Relaxed structures from a DFT study of these cases:
- Cu on In's site with added H near the interface of amorphous Al2O3 on bixbyite In2O3(001)
- Cu on In's site near the interface of amorphous Al2O3 on bixbyite In2O3(001)

They can include metastable forms and reference structures, such as a clean host or a free molecule. Learned potentials proposed many of the starting structures, and made any amorphous part.

A periodic cell (Al44CuHIn47O138, net moment 1 μB), relaxed in r2SCAN:
231
Lattice="10.1571 0 0 0 10.1571 0 0 0 26.5713" pbc="T T T"
O 6.489 4.037 0.124
O 1.963 4.526 0.258
O 3.881 9.485 0.346
In 2.679 7.781 0.945
In 7.879 2.706 1.117
In 0.09 4.972 1.078
In 7.606 7.769 1.137
In 0.216 9.844 1.061
In 5.292 0.587 1.249
In 2.711 2.802 1.232
In 5.352 5.446 1.255
O 9.322 1.257 2.095
O 1.203 6.452 2.138
O 6.314 9.112 2.13
O 4.204 4.049 2.231
O 4.01 6.807 2.33
O 1.724 9.186 2.41
O 3.665 1.355 2.548
O 8.744 4.15 2.481
O 6.797 6.354 2.52
O 9.078 8.675 2.462
O 6.507 1.757 2.626
O 1.374 3.649 2.676
In 7.835 0.141 3.325
In 2.66 5.261 3.317
In 0.487 7.781 3.65
In 9.983 2.692 3.685
In 5.521 7.779 3.666
In 4.922 2.696 3.769
In 2.665 0.174 3.996
In 7.798 5.246 4.061
O 1.357 1.73 4.844
O 6.45 3.701 4.83
O 9.111 6.831 4.796
O 4.006 8.743 4.755
O 6.794 9.214 4.848
O 8.751 1.292 4.876
O 3.66 4.157 4.914
O 1.732 6.373 4.882
O 6.322 6.461 5.234
O 1.253 9.133 5.213
O 4.101 1.356 5.283
O 9.222 4.054 5.261
In 0.165 0.528 6.238
In 2.693 2.727 6.244
In 7.79 2.724 6.237
In 5.225 4.923 6.247
In 0.166 5.606 6.231
In 2.675 7.792 6.219
In 7.761 7.807 6.203
In 5.237 9.989 6.207
O 6.35 1.386 7.179
O 1.275 4.071 7.241
O 4.096 6.455 7.198
O 9.187 9.153 7.173
O 8.734 6.39 7.534
O 3.646 9.227 7.535
O 1.722 1.31 7.602
O 6.812 4.155 7.559
O 6.418 8.778 7.62
O 9.127 1.773 7.668
O 4.035 3.683 7.689
O 1.342 6.834 7.658
In 7.764 0.196 8.408
In 2.677 5.247 8.463
In 4.868 7.814 8.74
In 0.51 2.734 8.812
In 5.601 2.731 8.78
In 9.942 7.811 8.756
In 2.687 0.175 9.104
In 7.782 5.292 9.092
O 6.408 6.85 9.825
O 6.838 1.336 9.948
O 4.048 1.733 9.912
O 9.203 3.821 9.897
O 1.33 8.776 9.871
O 8.723 9.247 9.938
O 3.648 6.388 9.952
O 1.734 4.124 10.076
O 6.401 4.087 10.305
O 9.162 6.505 10.321
O 4.091 9.16 10.313
O 1.268 1.365 10.381
Cu 0.177 5.09 10.96
In 5.226 0.546 11.309
In 2.713 2.679 11.313
In 7.854 2.782 11.293
In 5.263 5.62 11.263
In 2.664 7.799 11.258
In 7.728 7.803 11.279
In 0.123 9.986 11.311
O 4.137 4.051 12.149
O 1.208 6.297 12.224
O 6.282 9.138 12.226
O 9.173 1.34 12.366
O 6.44 1.83 12.621
O 6.793 6.37 12.599
O 9.101 8.75 12.648
O 8.797 4.073 12.694
O 4.032 6.907 12.661
O 1.679 9.119 12.656
O 3.624 1.297 12.847
O 1.575 3.377 13.126
In 2.757 5.33 13.332
In 7.668 0.12 13.422
In 0.394 7.645 13.745
In 4.954 2.734 13.845
H 2.129 2.973 13.815
In 5.522 7.742 13.929
In 9.845 2.691 13.96
In 7.874 5.287 14.12
In 2.55 0.013 14.271
O 3.743 4.193 14.771
O 8.916 6.951 14.865
O 6.99 8.942 14.88
O 4.151 9.014 15.009
O 1.049 1.381 15.075
O 6.69 3.548 15.095
O 8.661 1.112 15.206
O 5.792 1.209 15.195
O 6.079 6.118 15.233
O 2.105 6.278 15.199
O 9.283 4.13 15.403
O 1.087 8.858 15.418
Al 7.227 1.98 15.799
Al 8.01 8.051 15.943
Al 4.762 0.119 16.092
Al 10.142 0.142 16.089
O 3.329 1.146 16.267
Al 6.035 4.735 16.265
Al 3.035 4.91 16.255
O 1.581 3.852 16.414
Al 1.656 7.311 16.627
Al 1.901 2.07 16.731
Al 0.04 4.761 16.74
O 9.135 9.044 16.925
O 4.613 4.082 17.091
O 0.11 6.498 17.197
O 7.059 7.583 17.347
O 7.452 4.865 17.405
O 0.618 1.06 17.532
O 7.29 2.048 17.561
O 2.844 6.118 17.596
O 5.571 9.881 17.583
O 1.464 8.501 18.003
O 9.758 3.931 18.339
Al 7.995 3.458 18.418
Al 7.592 6.312 18.404
Al 9.872 8.118 18.361
O 2.444 2.765 18.465
Al 4.165 3.192 18.543
Al 5.854 8.282 18.569
Al 6.505 0.799 18.718
O 4.139 7.977 18.961
Al 0.755 0.691 19.272
Al 2.599 8.707 19.333
O 5.006 1.805 19.37
Al 1.094 3.575 19.361
Al 3.352 6.212 19.364
O 6.212 6.59 19.403
O 8.904 6.941 19.45
O 4.286 4.563 19.637
O 6.817 9.392 19.597
O 9.743 9.519 19.611
O 6.928 3.9 19.723
O 2.459 0.257 19.756
O 7.716 1.436 20.038
O 0.305 2.176 20.172
O 1.885 4.868 20.253
O 2.099 7.314 20.277
Al 5.941 5.31 20.593
Al 8.237 9.824 20.658
Al 3.932 1.012 20.765
Al 6.49 2.562 20.915
O 4.287 6.259 21.207
Al 8.568 6.777 21.253
Al 3.687 4.247 21.407
O 3.1 2.478 21.501
Al 9.266 2.262 21.562
Al 1.665 6.168 21.629
O 5.537 1.222 21.73
O 7.31 5.67 21.734
O 5.445 3.942 21.782
O 7.901 8.365 21.798
O 3.745 9.497 21.768
O 9.173 0.532 22.016
O 10.056 6.115 21.998
O 7.761 2.943 22.105
Al 3.997 7.719 22.188
O 0.153 3.389 22.498
O 2.5 4.679 22.693
Al 1.834 2.86 22.811
O 1.499 0.975 22.941
O 2.402 7.358 22.851
Al 6.943 4.238 23.081
Al 2.943 10.156 23.198
Al 6.95 8.296 23.342
Al 0.012 0.082 23.398
Al 9.963 4.955 23.399
Al 5.738 1.192 23.475
O 5.226 7.741 23.484
O 0.118 8.578 23.951
O 6.908 10.026 23.979
O 4.116 0.928 24.12
O 6.172 2.735 24.163
O 8.439 4.673 24.167
O 6.13 5.394 24.168
O 7.957 7.379 24.437
Al 1.763 7.711 24.533
O 1.665 3.156 24.594
O 0.86 5.882 24.558
O 2.505 9.357 24.655
O 9.5 1.065 24.778
Al 4.838 6.366 24.886
Al 2.335 4.877 25.141
O 4.117 4.593 25.303
Al 7.497 5.798 25.262
Al 7.933 0.363 25.373
O 3.142 6.819 25.439
Al 9.457 7.778 25.393
Al 0.477 2.262 25.571
Al 5.28 3.281 25.574
Al 3.238 0.483 25.747
O 6.028 6.744 26.285
O 0.886 8.083 26.324
O 8.619 9.157 26.303
O 4.231 2.02 26.432
O 1.602 1.181 26.525
O 6.954 1.184 26.52
O 8.799 6.348 26.543
O 9.598 3.236 26.558

A periodic cell (Al44CuHIn47O138, charge +1), relaxed in HSE06:
231
Lattice="10.1571 0 0 0 10.1571 0 0 0 26.5713" pbc="T T T"
O 9.587 3.233 0.008
O 6.439 3.994 0.187
O 1.95 4.513 0.272
O 3.868 9.502 0.367
In 2.68 7.793 0.95
In 7.869 2.697 1.126
In 0.081 4.967 1.082
In 7.606 7.768 1.144
In 0.211 9.848 1.077
In 2.71 2.8 1.242
In 5.291 0.587 1.25
In 5.351 5.442 1.271
O 9.31 1.248 2.118
O 6.311 9.105 2.139
O 1.185 6.437 2.157
O 4.187 4.059 2.26
O 4.001 6.804 2.335
O 1.708 9.178 2.425
O 8.74 4.141 2.501
O 6.793 6.354 2.539
O 9.067 8.67 2.489
O 3.662 1.355 2.562
O 6.495 1.74 2.644
O 1.375 3.636 2.693
In 7.819 0.132 3.329
In 2.645 5.253 3.317
In 9.976 2.687 3.682
In 0.472 7.766 3.653
In 5.517 7.774 3.663
In 4.911 2.69 3.769
In 2.66 0.166 3.99
In 7.789 5.235 4.068
O 6.433 3.696 4.846
O 9.104 6.814 4.843
O 4.005 8.735 4.76
O 8.739 1.288 4.881
O 1.345 1.719 4.85
O 3.651 4.146 4.938
O 1.721 6.356 4.893
O 6.785 9.199 4.865
O 1.251 9.117 5.212
O 4.094 1.345 5.292
O 9.208 4.045 5.287
O 6.314 6.447 5.251
In 0.147 0.506 6.202
In 2.689 2.713 6.235
In 7.766 2.706 6.226
In 0.155 5.596 6.238
In 2.677 7.779 6.203
In 7.738 7.783 6.215
In 5.222 9.97 6.203
In 5.208 4.912 6.251
O 6.332 1.368 7.187
O 4.083 6.44 7.214
O 9.165 9.148 7.159
O 1.272 4.066 7.277
O 3.644 9.198 7.544
O 1.712 1.275 7.58
O 6.795 4.13 7.579
O 8.736 6.386 7.628
O 1.331 6.831 7.646
O 6.402 8.754 7.633
O 9.098 1.751 7.666
O 3.997 3.682 7.724
In 7.734 0.176 8.395
In 2.647 5.265 8.464
In 0.502 2.663 8.742
In 4.862 7.782 8.748
In 9.964 7.862 8.716
In 5.562 2.706 8.768
In 2.678 0.144 9.095
In 7.769 5.251 9.111
O 6.443 6.818 9.846
O 6.776 1.29 9.943
O 4.018 1.704 9.917
O 9.163 3.734 9.93
O 1.326 8.773 9.879
O 8.711 9.244 9.922
O 3.629 6.353 9.963
O 1.571 4.064 10.119
O 6.393 4.064 10.309
O 4.084 9.126 10.315
O 1.247 1.357 10.354
O 9.269 6.576 10.39
H 9.987 6.453 11.048
In 5.178 0.513 11.332
In 7.732 2.678 11.287
Cu 0.163 4.119 11.333
In 5.248 5.599 11.29
In 2.66 7.812 11.309
In 7.688 7.853 11.289
In 0.114 10 11.309
In 2.723 2.625 11.351
O 4.103 4.038 12.136
O 6.266 9.138 12.248
O 1.212 6.483 12.295
O 9.149 1.368 12.373
O 8.895 4.072 12.518
O 6.392 1.809 12.643
O 6.841 6.332 12.575
O 9.083 8.785 12.631
O 1.679 9.23 12.647
O 1.299 3.632 12.709
O 4.052 6.869 12.667
O 3.619 1.303 12.843
In 2.672 5.308 13.323
In 7.659 0.126 13.451
In 0.402 7.74 13.777
In 4.897 2.739 13.877
In 9.96 2.665 13.97
In 5.505 7.731 13.955
In 7.915 5.328 14.106
In 2.562 0.043 14.294
O 3.733 4.23 14.745
O 8.918 6.997 14.842
O 6.979 8.947 14.883
O 4.168 9.04 14.987
O 1.057 1.39 15.074
O 6.729 3.573 15.053
O 8.67 1.14 15.195
O 5.789 1.244 15.202
O 6.128 6.127 15.215
O 2.121 6.282 15.222
O 9.341 4.189 15.271
O 1.1 8.893 15.426
Al 7.233 2.003 15.791
Al 8.006 8.062 15.95
Al -0.001 0.148 16.105
Al 4.777 0.128 16.092
O 3.333 1.149 16.229
Al 6.06 4.744 16.249
Al 3.031 4.918 16.245
O 1.573 3.852 16.386
Al 1.921 2.085 16.729
Al 0.035 4.766 16.702
Al 1.657 7.277 16.663
O 9.137 9.056 16.919
O 4.631 4.09 17.065
O 0.09 6.492 17.174
O 7.479 4.869 17.387
O 7.065 7.588 17.351
O 0.646 1.064 17.528
O 7.291 2.065 17.55
O 2.834 6.1 17.611
O 5.576 9.893 17.582
O 1.458 8.482 18.014
O 9.764 3.92 18.292
O 2.462 2.785 18.439
Al 8.001 3.46 18.423
Al 7.601 6.314 18.407
Al 9.862 8.139 18.367
Al 4.184 3.216 18.536
Al 5.859 8.29 18.579
Al 6.503 0.816 18.721
O 4.14 7.979 18.95
Al 0.764 0.705 19.275
Al 1.104 3.59 19.335
Al 2.605 8.709 19.338
O 5.008 1.822 19.365
Al 3.344 6.211 19.378
O 6.224 6.602 19.403
O 8.911 6.954 19.448
O 4.298 4.576 19.633
O 6.822 9.412 19.595
O 9.742 9.542 19.602
O 6.94 3.922 19.72
O 2.464 0.262 19.752
O 7.717 1.458 20.029
O 0.307 2.2 20.154
O 1.892 4.886 20.225
O 2.116 7.326 20.294
Al 5.946 5.329 20.6
Al 8.241 9.842 20.656
Al 3.936 1.026 20.771
Al 6.494 2.583 20.916
O 4.29 6.266 21.206
Al 8.575 6.791 21.258
Al 3.694 4.252 21.4
O 3.102 2.488 21.499
Al 9.272 2.278 21.558
Al 1.677 6.17 21.634
O 5.539 1.242 21.73
O 7.314 5.687 21.738
O 5.452 3.958 21.78
O 7.906 8.381 21.796
O 3.747 9.51 21.776
O 9.187 0.547 22.009
O 10.066 6.126 21.995
O 7.765 2.957 22.105
Al 3.997 7.726 22.191
O 0.155 3.4 22.491
O 2.494 4.684 22.667
Al 1.833 2.874 22.809
O 2.412 7.36 22.861
O 1.505 0.991 22.954
Al 6.953 4.252 23.087
Al 2.949 0.013 23.206
Al 6.949 8.318 23.339
Al 0.016 0.1 23.404
Al 9.983 4.967 23.397
Al 5.737 1.211 23.477
O 5.234 7.742 23.482
O 0.13 8.598 23.967
O 6.908 10.044 23.981
O 4.12 0.941 24.13
O 6.172 2.749 24.174
O 8.453 4.706 24.163
O 6.142 5.4 24.186
O 7.963 7.422 24.445
Al 1.774 7.719 24.538
O 1.646 3.18 24.593
O 0.876 5.894 24.561
O 2.516 9.366 24.661
O 9.496 1.075 24.785
Al 4.842 6.367 24.898
Al 2.329 4.884 25.163
Al 7.516 5.846 25.24
O 4.11 4.603 25.3
Al 7.933 0.368 25.379
Al 9.468 7.809 25.405
O 3.15 6.831 25.466
Al 0.471 2.275 25.579
Al 5.268 3.286 25.582
Al 3.233 0.492 25.755
O 6.038 6.733 26.302
O 0.892 8.101 26.343
O 8.626 9.172 26.328
O 4.218 2.023 26.444
O 1.593 1.194 26.537
O 6.955 1.171 26.539
O 8.802 6.366 26.546

A periodic cell (Al44CuHIn47O138, charge +1, net moment 2 μB), relaxed in HSE06:
231
Lattice="10.1571 0 0 0 10.1571 0 0 0 26.5713" pbc="T T T"
O 9.588 3.229 0.007
O 6.442 3.991 0.184
O 1.951 4.508 0.271
O 3.871 9.497 0.366
In 2.684 7.788 0.951
In 7.872 2.693 1.126
In 0.084 4.962 1.083
In 7.612 7.764 1.147
In 0.216 9.843 1.079
In 2.714 2.795 1.241
In 5.295 0.58 1.251
In 5.358 5.439 1.273
O 9.316 1.243 2.119
O 6.318 9.1 2.142
O 1.189 6.434 2.157
O 4.193 4.053 2.253
O 4.008 6.801 2.335
O 1.714 9.174 2.428
O 8.745 4.136 2.499
O 6.801 6.349 2.543
O 9.075 8.662 2.493
O 3.668 1.349 2.561
O 6.503 1.733 2.644
O 1.38 3.631 2.692
In 7.829 0.127 3.332
In 2.652 5.249 3.312
In 9.985 2.679 3.682
In 0.484 7.766 3.659
In 5.529 7.768 3.667
In 4.917 2.686 3.765
In 2.669 0.162 3.993
In 7.8 5.228 4.071
O 1.355 1.713 4.85
O 6.444 3.686 4.841
O 4.019 8.731 4.761
O 8.755 1.276 4.886
O 3.659 4.142 4.927
O 1.737 6.358 4.888
O 9.119 6.809 4.859
O 6.8 9.191 4.869
O 1.264 9.118 5.222
O 4.105 1.341 5.292
O 9.213 4.04 5.281
O 6.334 6.441 5.258
In 0.168 0.515 6.223
In 2.696 2.711 6.234
In 7.782 2.69 6.222
In 5.216 4.901 6.24
In 0.179 5.583 6.231
In 2.694 7.777 6.204
In 7.756 7.78 6.222
In 5.237 9.968 6.203
O 6.353 1.353 7.191
O 1.281 4.057 7.243
O 4.106 6.437 7.212
O 9.185 9.143 7.172
O 3.662 9.198 7.546
O 1.72 1.292 7.598
O 6.805 4.107 7.562
O 1.355 6.827 7.641
O 6.428 8.752 7.638
O 9.119 1.757 7.683
O 4.027 3.674 7.701
O 8.763 6.367 7.661
In 7.763 0.175 8.411
In 2.679 5.254 8.458
In 4.896 7.785 8.742
In 9.989 7.839 8.708
In 0.512 2.716 8.784
In 5.576 2.688 8.766
In 2.692 0.156 9.092
In 7.765 5.195 9.084
O 6.499 6.796 9.834
O 4.022 1.723 9.918
O 1.342 8.753 9.895
O 8.732 9.178 9.928
O 6.814 1.297 9.952
O 9.192 3.743 9.98
O 1.666 4.169 10.037
O 3.685 6.384 9.96
O 6.392 4.055 10.304
O 4.11 9.147 10.306
O 1.254 1.347 10.353
O 9.42 6.486 10.483
H 10.094 6.767 11.14
In 5.191 0.549 11.328
In 2.682 2.672 11.313
In 7.791 2.72 11.31
In 5.256 5.588 11.284
In 2.713 7.817 11.282
In 7.676 7.841 11.297
In 0.126 9.987 11.319
Cu 0.18 4.671 11.351
O 4.106 4.035 12.144
O 6.268 9.156 12.236
O 1.131 6.321 12.267
O 9.155 1.357 12.379
O 6.404 1.83 12.638
O 1.266 3.629 12.646
O 8.814 4.168 12.592
O 6.782 6.375 12.587
O 9.101 8.747 12.626
O 3.999 6.856 12.679
O 1.68 9.116 12.659
O 3.591 1.304 12.826
In 2.688 5.263 13.333
In 7.658 0.128 13.449
In 0.397 7.687 13.813
In 4.888 2.719 13.872
In 9.951 2.714 13.926
In 5.488 7.731 13.95
In 7.865 5.313 14.125
In 2.542 0.042 14.28
O 3.712 4.201 14.762
O 8.893 6.977 14.851
O 6.973 8.936 14.869
O 1.038 1.405 15.047
O 4.151 9.04 14.978
O 6.691 3.566 15.07
O 8.654 1.129 15.192
O 5.783 1.229 15.195
O 6.081 6.116 15.22
O 2.074 6.29 15.191
O 9.308 4.157 15.309
O 1.081 8.904 15.419
Al 7.225 2 15.788
Al 7.993 8.063 15.95
Al 4.76 0.126 16.086
Al 10.128 0.164 16.086
O 3.315 1.149 16.216
Al 6.033 4.738 16.263
Al 3.015 4.907 16.253
O 1.557 3.857 16.391
Al 1.902 2.085 16.712
Al 0.013 4.759 16.712
Al 1.641 7.277 16.662
O 9.125 9.057 16.913
O 4.604 4.088 17.076
O 0.078 6.49 17.173
O 7.05 7.586 17.347
O 7.457 4.869 17.392
O 0.63 1.066 17.514
O 7.276 2.061 17.549
O 2.824 6.109 17.593
O 5.558 9.89 17.579
O 1.447 8.482 18.011
O 9.745 3.922 18.303
O 2.443 2.779 18.436
Al 7.984 3.457 18.422
Al 7.59 6.316 18.406
Al 9.85 8.144 18.363
Al 4.163 3.207 18.543
Al 5.846 8.287 18.576
Al 6.489 0.813 18.718
O 4.127 7.972 18.945
Al 0.756 0.706 19.262
Al 1.089 3.588 19.335
Al 2.594 8.708 19.336
O 4.993 1.815 19.364
Al 3.328 6.207 19.374
O 6.213 6.601 19.403
O 8.9 6.957 19.445
O 4.283 4.572 19.633
O 6.81 9.409 19.59
O 9.732 9.545 19.595
O 2.454 0.26 19.748
O 6.923 3.917 19.72
O 7.705 1.454 20.027
O 0.298 2.195 20.152
O 1.878 4.891 20.213
O 2.105 7.326 20.291
Al 5.938 5.327 20.6
Al 8.232 9.841 20.652
Al 3.927 1.022 20.771
Al 6.487 2.579 20.918
O 4.281 6.263 21.205
Al 8.568 6.79 21.256
Al 3.69 4.251 21.402
O 3.095 2.487 21.497
Al 9.266 2.274 21.558
Al 1.67 6.17 21.631
O 5.531 1.24 21.73
O 7.309 5.685 21.735
O 5.446 3.956 21.782
O 7.899 8.38 21.794
O 3.74 9.507 21.774
O 9.18 0.544 22.007
O 10.059 6.125 21.994
O 7.76 2.954 22.103
Al 3.992 7.723 22.191
O 0.149 3.397 22.489
O 2.483 4.683 22.66
Al 1.827 2.871 22.807
O 2.407 7.357 22.86
O 1.501 0.987 22.952
Al 6.95 4.251 23.086
Al 2.945 0.01 23.206
Al 6.946 8.316 23.339
Al 0.011 0.096 23.401
Al 9.98 4.965 23.396
Al 5.735 1.208 23.477
O 5.23 7.74 23.481
O 0.128 8.595 23.967
O 6.905 10.041 23.982
O 4.117 0.938 24.128
O 6.171 2.746 24.173
O 8.45 4.703 24.162
O 6.141 5.399 24.185
O 7.961 7.421 24.444
Al 1.773 7.716 24.539
O 1.644 3.177 24.59
O 0.875 5.891 24.561
O 2.516 9.361 24.662
O 9.495 1.071 24.784
Al 4.841 6.363 24.899
Al 2.327 4.88 25.163
Al 7.515 5.843 25.24
O 4.109 4.598 25.295
Al 7.933 0.364 25.38
Al 9.468 7.806 25.405
O 3.148 6.827 25.466
Al 0.472 2.27 25.578
Al 5.268 3.283 25.582
Al 3.235 0.488 25.755
O 6.038 6.729 26.303
O 0.892 8.097 26.344
O 8.627 9.169 26.329
O 4.221 2.018 26.443
O 1.595 1.19 26.536
O 6.957 1.168 26.539
O 8.803 6.363 26.545

A periodic cell (Al44CuHIn47O138, net moment 1 μB), relaxed in HSE06:
231
Lattice="10.1571 0 0 0 10.1571 0 0 0 26.5713" pbc="T T T"
O 9.579 3.228 0.002
O 6.435 3.991 0.183
O 1.942 4.499 0.26
O 3.866 9.494 0.364
In 2.674 7.785 0.957
In 7.865 2.691 1.128
In 0.082 4.955 1.09
In 0.208 9.843 1.083
In 2.707 2.796 1.245
In 7.609 7.762 1.152
In 5.286 0.579 1.254
In 5.352 5.44 1.276
O 9.306 1.244 2.109
O 6.311 9.098 2.138
O 4.184 4.053 2.25
O 1.187 6.436 2.152
O 4.002 6.8 2.334
O 1.709 9.174 2.423
O 8.734 4.138 2.493
O 6.793 6.35 2.538
O 9.07 8.665 2.487
O 3.658 1.349 2.558
O 6.491 1.734 2.638
O 1.365 3.638 2.685
In 7.819 0.128 3.336
In 2.646 5.25 3.325
In 9.973 2.683 3.689
In 0.476 7.763 3.664
In 5.52 7.771 3.675
In 4.908 2.687 3.773
In 2.661 0.16 4
In 7.788 5.231 4.074
O 1.347 1.712 4.839
O 6.434 3.689 4.835
O 9.103 6.811 4.838
O 4.003 8.728 4.761
O 8.741 1.285 4.871
O 3.652 4.141 4.922
O 1.723 6.362 4.886
O 6.785 9.193 4.863
O 6.316 6.442 5.248
O 1.254 9.116 5.215
O 4.093 1.339 5.285
O 9.203 4.045 5.273
In 0.154 0.511 6.219
In 2.685 2.711 6.24
In 7.769 2.704 6.233
In 0.157 5.592 6.244
In 2.679 7.773 6.222
In 7.741 7.779 6.229
In 5.221 9.969 6.216
In 5.207 4.905 6.257
O 6.335 1.367 7.182
O 1.27 4.059 7.224
O 4.087 6.436 7.214
O 9.169 9.14 7.156
O 3.645 9.202 7.546
O 1.714 1.282 7.583
O 9.114 1.739 7.641
O 6.795 4.129 7.561
O 8.74 6.381 7.621
O 1.336 6.824 7.649
O 6.405 8.758 7.631
O 4.015 3.672 7.694
In 7.743 0.188 8.402
In 2.654 5.237 8.486
In 9.97 7.858 8.721
In 0.497 2.702 8.765
In 5.565 2.709 8.781
In 4.87 7.784 8.76
In 2.68 0.16 9.108
In 7.784 5.221 9.109
O 6.468 6.817 9.831
O 6.785 1.3 9.941
O 4.019 1.714 9.921
O 9.115 3.706 9.872
O 1.332 8.772 9.881
O 8.718 9.245 9.918
O 1.676 4.076 10.022
O 3.656 6.378 9.964
O 6.369 4.071 10.303
O 4.089 9.138 10.317
O 1.249 1.356 10.351
O 9.285 6.582 10.396
H 10.007 6.491 11.058
In 5.184 0.536 11.332
In 2.701 2.662 11.346
In 7.769 2.718 11.292
Cu 0.182 4.259 11.341
In 5.253 5.607 11.292
In 2.668 7.811 11.31
In 7.687 7.857 11.284
In 0.118 10.009 11.311
O 4.131 4.038 12.15
O 6.271 9.154 12.239
O 1.204 6.47 12.286
O 9.162 1.366 12.376
O 6.409 1.818 12.637
O 8.815 4.084 12.604
O 6.815 6.372 12.582
O 9.086 8.782 12.628
O 4.031 6.868 12.681
O 1.679 9.222 12.652
O 3.634 1.304 12.843
O 1.376 3.599 12.776
In 2.669 5.276 13.329
In 7.667 0.14 13.442
In 0.401 7.734 13.77
In 9.984 2.709 13.939
In 4.91 2.751 13.859
In 5.509 7.734 13.938
In 7.914 5.31 14.099
In 2.565 0.057 14.281
O 3.8 4.276 14.769
O 8.923 6.985 14.845
O 6.981 8.952 14.874
O 4.167 9.047 14.988
O 1.057 1.39 15.081
O 6.722 3.576 15.067
O 8.674 1.13 15.203
O 5.798 1.252 15.206
O 6.148 6.149 15.23
O 2.106 6.274 15.227
O 9.336 4.163 15.326
O 1.103 8.885 15.429
Al 7.248 2.011 15.787
Al 7.999 8.054 15.936
Al 4.782 0.137 16.084
Al 10.145 0.157 16.091
O 3.341 1.157 16.246
Al 6.042 4.749 16.235
Al 3.042 4.932 16.249
O 1.596 3.857 16.406
Al 1.653 7.298 16.645
Al 1.917 2.08 16.72
Al 0.053 4.771 16.71
O 9.136 9.05 16.912
O 4.633 4.098 17.089
O 0.099 6.5 17.19
O 7.459 4.878 17.393
O 7.063 7.603 17.357
O 0.64 1.064 17.527
O 7.301 2.065 17.556
O 2.846 6.12 17.613
O 5.573 9.9 17.585
O 1.458 8.492 18.016
O 9.764 3.933 18.306
Al 7.998 3.478 18.409
Al 7.591 6.322 18.401
Al 9.861 8.132 18.353
O 2.459 2.772 18.456
Al 4.177 3.211 18.538
Al 5.857 8.299 18.575
Al 6.51 0.819 18.717
O 4.143 7.988 18.965
Al 0.761 0.699 19.266
Al 1.1 3.583 19.338
Al 2.6 8.708 19.338
O 5.013 1.824 19.376
Al 3.356 6.218 19.373
O 6.216 6.601 19.406
O 8.902 6.953 19.448
O 4.294 4.573 19.638
O 6.819 9.414 19.596
O 9.74 9.534 19.601
O 6.941 3.913 19.724
O 2.461 0.258 19.76
O 7.72 1.448 20.046
O 0.304 2.189 20.155
O 1.89 4.874 20.238
O 2.116 7.321 20.293
Al 5.943 5.319 20.594
Al 8.241 9.834 20.654
Al 3.931 1.023 20.77
Al 6.486 2.574 20.915
O 4.285 6.262 21.21
Al 8.568 6.784 21.25
Al 3.684 4.251 21.399
Al 9.255 2.266 21.544
O 3.097 2.484 21.503
Al 1.672 6.165 21.63
O 5.53 1.236 21.735
O 7.309 5.68 21.737
O 5.445 3.953 21.781
O 7.9 8.374 21.796
O 3.743 9.504 21.78
O 9.183 0.538 22.012
O 10.06 6.122 21.992
O 7.754 2.947 22.11
Al 3.99 7.722 22.19
O 0.143 3.392 22.483
O 2.487 4.679 22.675
Al 1.821 2.867 22.803
O 2.405 7.355 22.861
O 1.501 0.983 22.954
Al 6.945 4.248 23.084
Al 2.946 0.009 23.208
Al 6.944 8.312 23.338
Al 0.011 0.095 23.404
Al 9.975 4.96 23.391
Al 5.734 1.206 23.479
O 5.228 7.738 23.482
O 0.124 8.592 23.967
O 6.904 10.038 23.982
O 4.116 0.933 24.133
O 6.165 2.744 24.176
O 8.446 4.701 24.161
O 6.137 5.397 24.183
O 7.957 7.417 24.444
Al 1.769 7.713 24.54
O 1.636 3.17 24.586
O 0.868 5.887 24.556
O 2.511 9.36 24.661
O 9.492 1.068 24.785
Al 4.836 6.358 24.898
Al 2.322 4.873 25.152
Al 7.51 5.84 25.241
O 4.104 4.594 25.292
Al 7.929 0.361 25.381
Al 9.463 7.802 25.405
O 3.144 6.823 25.463
Al 0.467 2.269 25.58
Al 5.262 3.28 25.584
Al 3.229 0.486 25.756
O 6.032 6.725 26.299
O 0.888 8.093 26.339
O 8.622 9.166 26.327
O 4.213 2.017 26.443
O 1.589 1.188 26.535
O 6.949 1.167 26.535
O 8.797 6.362 26.544
